Relaxed crystal structures

Ac2Hg2Sn3 (C2/m), relaxed in r2SCAN:
{"group": "C2/m", "cell": {"a": 11.967, "b": 4.753, "c": 7.54, "beta": 103.74}, "sites": [["Ac", "4i", 0.3662, 0, 0.2324], ["Hg", "4i", 0.1031, 0, 0.4334], ["Sn", "2a", 0, 0, 0], ["Sn", "4i", 0.3387, 0, 0.7516]]}

Ac2Hg2Sn3 (Cmmm), relaxed in r2SCAN:
{"group": "Cmmm", "cell": {"a": 4.841, "b": 36.395, "c": 4.842}, "sites": [["Ac", "4i", 0, 0.067, 0], ["Ac", "4i", 0, 0.2004, 0], ["Sn", "2b", 0.5, 0, 0], ["Sn", "2d", 0, 0, 0.5], ["Hg", "4j", 0, 0.4329, 0.5], ["Hg", "4i", 0, 0.3645, 0], ["Sn", "4j", 0, 0.1331, 0.5], ["Sn", "4j", 0, 0.2768, 0.5]]}

ScRu4Sn3 (Im-3m), relaxed in r2SCAN:
{"group": "Im-3m", "cell": {"a": 6.378}, "sites": [["Sc", "2a", 0, 0, 0], ["Sn", "6b", 0, 0.5, 0.5], ["Ru", "8c", 0.25, 0.25, 0.25]]}
